Relaxed surfaces of FePd (P4/nmm)

Miller indices refer to the conventional cell with roughly a = 2.9 Å, c = 6.8 Å. A slab's termination, or an adsorbate's site, needn't be the most stable one. Unless it was free, the lattice is the bulk crystal's, which may come from another functional.

A (102) slab (10 Fe and 10 Pd atoms, net moment 34.2 μB), relaxed in r2SCAN:
20
Lattice="2.8611 0 0 0 8.8163 0 0 0 23.1982" pbc="T T F"
Fe 0.715 7.216 7.242
Pd 2.146 0.523 7.268
Pd 0.715 2.958 7.27
Fe 2.146 5.13 7.325
Fe 0.715 5.239 9.325
Pd 2.146 7.381 9.327
Fe 2.146 3.144 9.366
Pd 0.715 1.025 9.616
Fe 0.715 3.349 11.464
Pd 2.146 5.503 11.468
Fe 2.146 1.285 11.734
Pd 0.715 7.947 11.73
Pd 2.146 3.609 13.582
Fe 0.715 1.49 13.832
Pd 0.715 6.069 13.872
Fe 2.146 8.211 13.874
Pd 2.146 1.676 15.929
Pd 0.715 4.11 15.93
Fe 0.715 8.32 15.873
Fe 2.146 6.234 15.956

A (101) slab (8 Fe and 8 Pd atoms, net moment 27.4 μB), relaxed in r2SCAN:
16
Lattice="2.8611 0 0 0 7.2917 0 0 0 24.0863" pbc="T T F"
Fe 2.146 4.878 7.356
Pd 0.715 2.739 7.835
Pd 2.146 0.214 8.147
Fe 0.715 5.614 9.117
Fe 2.146 3.592 9.798
Pd 0.715 1.435 10.329
Pd 2.146 6.369 11.057
Fe 0.715 4.374 11.774
Fe 2.146 2.351 12.312
Pd 0.715 0.356 13.03
Pd 2.146 5.29 13.757
Fe 0.715 3.134 14.289
Fe 2.146 1.111 14.969
Pd 0.715 6.511 15.939
Pd 2.146 3.987 16.251
Fe 0.715 1.847 16.73

A (103) slab (12 Fe and 12 Pd atoms, net moment 41.2 μB), relaxed in r2SCAN:
24
Lattice="2.8611 0 0 0 10.8929 0 0 0 24.152" pbc="T T F"
Pd 0.715 2.199 7.191
Fe 2.146 4.282 7.63
Fe 0.715 6.339 7.866
Pd 2.146 8.4 8.268
Pd 0.715 10.732 8.852
Fe 2.146 1.955 9.274
Fe 0.715 4.029 9.605
Pd 2.146 6.134 9.951
Pd 0.715 8.509 10.679
Fe 2.146 10.63 11.005
Fe 0.715 1.784 11.351
Pd 2.146 3.891 11.746
Pd 0.715 6.244 12.406
Fe 2.146 8.35 12.801
Fe 0.715 10.397 13.147
Pd 2.146 1.625 13.473
Pd 0.715 4 14.201
Fe 2.146 6.106 14.547
Fe 0.715 8.18 14.878
Pd 2.146 10.295 15.3
Pd 0.715 1.735 15.883
Fe 2.146 3.796 16.286
Fe 0.715 5.853 16.522
Pd 2.146 7.935 16.961
